Relaxed surfaces of Ag2BaGeS4 (I-42m)

Miller indices refer to the conventional cell with roughly a = 6.8 Å, c = 8.0 Å. A slab's termination, or an adsorbate's site, needn't be the most stable one. Unless it was free, the lattice is the bulk crystal's, which may come from another functional.

A (001) slab (6 Ag, 3 Ba, 3 Ge and 12 S atoms), relaxed in r2SCAN+rVV10:
24
Lattice="6.81 0 0 0 6.81 0 0 0 27.8144" pbc="T T F"
S 1.269 1.393 8.598
S 5.541 5.417 8.598
Ag 0 3.405 8.718
Ge 0 0 9.768
Ba 3.405 3.405 10.01
S 5.504 1.252 11.1
S 1.306 5.558 11.1
Ag 0 3.405 11.765
Ag 3.405 0 11.921
S 2.102 2.117 12.664
S 4.708 4.693 12.664
Ba 0 0 13.907
Ge 3.405 3.405 13.907
S 4.708 2.117 15.151
S 2.102 4.693 15.151
Ag 3.405 0 15.893
Ag 0 3.405 16.049
S 1.306 1.252 16.714
S 5.504 5.558 16.714
Ba 3.405 3.405 17.805
Ge 0 0 18.046
Ag 0 3.405 19.097
S 5.541 1.393 19.216
S 1.269 5.417 19.216

A (100) slab (8 Ag, 4 Ba, 4 Ge and 16 S atoms), relaxed in r2SCAN+rVV10 with the first 12 atoms held:
32
Lattice="6.81 0 0 0 8.0096 0 0 0 28.6014" pbc="T T F"
Ge 3.405 0 12.598
Ag 0 2.002 12.598
Ba 3.405 4.005 12.598
Ag 0 6.007 12.598
S 2.112 1.25 13.891
S 4.698 6.76 13.891
S 5.517 2.755 14.71
S 1.293 5.255 14.71
Ba 0 0 16.003
Ag 3.405 2.002 16.003
Ge 0 4.005 16.003
Ag 3.405 6.007 16.003
S 5.577 2.62 7.816
S 1.233 5.39 7.816
Ge 0 4.005 9.007
Ag 3.566 2.581 9.23
Ag 3.244 5.428 9.23
Ba 0 0 9.262
S 1.357 2.767 10.348
S 5.453 5.243 10.348
S 4.716 1.255 11.327
S 2.094 6.755 11.327
S 1.311 2.75 17.275
S 5.499 5.259 17.275
S 4.762 1.238 18.253
S 2.048 6.771 18.253
Ba 3.405 4.005 19.339
Ag 0.161 1.424 19.372
Ag 6.649 6.586 19.372
Ge 3.405 0 19.594
S 2.172 1.385 20.785
S 4.638 6.624 20.785

A (101) slab (12 Ag, 6 Ba, 6 Ge and 24 S atoms), relaxed in r2SCAN+rVV10 with the first 22 atoms held:
48
Lattice="6.81 0 0 0 10.5133 0 0 0 31.3647" pbc="T T F"
S 5.517 3.166 12.289
S 2.112 8.422 12.289
Ba 3.405 0.845 13.088
Ba 0 6.102 13.088
S 2.112 3.782 13.887
S 5.517 9.039 13.887
Ag 0 2.371 14.385
Ag 3.405 7.628 14.385
S 1.293 0.43 15.507
S 4.698 5.686 15.507
Ge 3.405 3.897 15.682
Ge 0 9.153 15.682
S 4.698 2.107 15.858
S 1.293 7.363 15.858
Ag 3.405 0.165 16.979
Ag 0 5.422 16.979
S 2.112 4.011 17.477
S 5.517 9.268 17.477
Ba 0 1.691 18.276
Ba 3.405 6.948 18.276
S 5.517 4.627 19.076
S 2.112 9.884 19.076
Ba 6.76 0.119 8.309
S 5.579 2.995 8.627
S 2.051 8.4 8.649
Ag 3.514 2.267 9.7
Ag 0.159 7.201 9.659
S 1.319 4.941 10.343
Ge 3.377 8.334 10.43
S 4.655 10.179 10.393
Ge 0.004 3.185 10.46
S 4.753 6.612 10.525
S 1.399 1.415 10.605
Ag 3.465 4.533 11.604
Ag 6.753 9.545 11.652
Ag 3.348 3.505 19.713
Ag 0.06 8.517 19.761
S 4.804 1.121 20.76
S 1.348 6.438 20.84
Ge 6.782 4.716 20.934
Ge 3.409 9.865 20.905
S 1.25 2.87 20.971
S 4.724 8.109 21.022
Ag 0.109 0.269 21.665
Ag 3.564 5.849 21.706
S 5.456 4.65 22.715
S 2.174 10.055 22.738
Ba 3.355 2.418 23.056

A (211) slab (8 Ag, 4 Ba, 4 Ge and 16 S atoms), relaxed in r2SCAN+rVV10 with the first 13 atoms held:
32
Lattice="6.2631 0 0 1.4192 10.4171 0 0 0 26.5714" pbc="T T F"
Ag 3.132 5.565 11.555
S 7.062 6.685 11.624
S 5.728 10.25 11.828
S 4.502 3.419 12.02
Ba 2.561 9.408 12.266
Ag 0.571 2.835 12.978
S 4.058 6.863 13.593
Ge 6.263 6.678 13.69
Ag 4.273 0.104 14.401
S 1.941 1.224 14.47
S 6.87 4.789 14.675
S 7.062 8.376 14.867
Ba 3.702 3.948 15.113
S 6.492 7.216 7.898
Ge 2.233 7.194 8.588
S 4.445 1.78 8.72
S 3.121 5.283 8.916
Ag 0.076 0.304 9.039
S 3.256 9.022 9.03
Ba 6.226 4.363 9.495
Ag 5.778 8.624 9.877
Ge 3.71 1.736 10.792
S 1.5 1.885 10.79
Ag 3.27 7.8 15.85
S 5.127 1.397 16.438
Ge 1.071 1.195 16.541
Ag 6.328 4.627 17.465
S 3.039 9.707 17.559
S 4.577 6.298 17.658
Ba 6.137 8.967 17.717
S 1.536 2.778 18.117
Ag 3.064 4.581 18.153

A (001) slab (10 Ag, 5 Ba, 5 Ge and 20 S atoms), relaxed in r2SCAN+rVV10 with the first 14 atoms held:
40
Lattice="6.81 0 0 0 6.81 0 0 0 35.824" pbc="T T F"
S 4.698 2.112 15.157
S 2.112 4.698 15.157
Ag 3.405 0 15.91
Ag 0 3.405 15.91
S 1.293 1.293 16.662
S 5.517 5.517 16.662
Ge 0 0 17.912
Ba 3.405 3.405 17.912
S 5.517 1.293 19.162
S 1.293 5.517 19.162
Ag 3.405 0 19.914
Ag 0 3.405 19.914
S 2.112 2.112 20.667
S 4.698 4.698 20.667
S 1.27 1.394 8.591
S 5.54 5.416 8.591
Ag 0 3.405 8.712
Ge 0 0 9.759
Ba 3.405 3.405 10.006
S 5.503 1.252 11.091
S 1.307 5.558 11.091
Ag 0 3.405 11.765
Ag 3.405 0 11.918
S 2.104 2.122 12.661
S 4.706 4.688 12.661
Ba 0 0 13.879
Ge 3.405 3.405 13.915
Ba 0 0 21.945
Ge 3.405 3.405 21.909
S 4.706 2.122 23.163
S 2.104 4.688 23.163
Ag 3.405 0 23.906
Ag 0 3.405 24.059
S 1.307 1.252 24.733
S 5.503 5.558 24.733
Ba 3.405 3.405 25.818
Ge 0 0 26.065
Ag 0 3.405 27.112
S 5.54 1.394 27.233
S 1.27 5.416 27.233
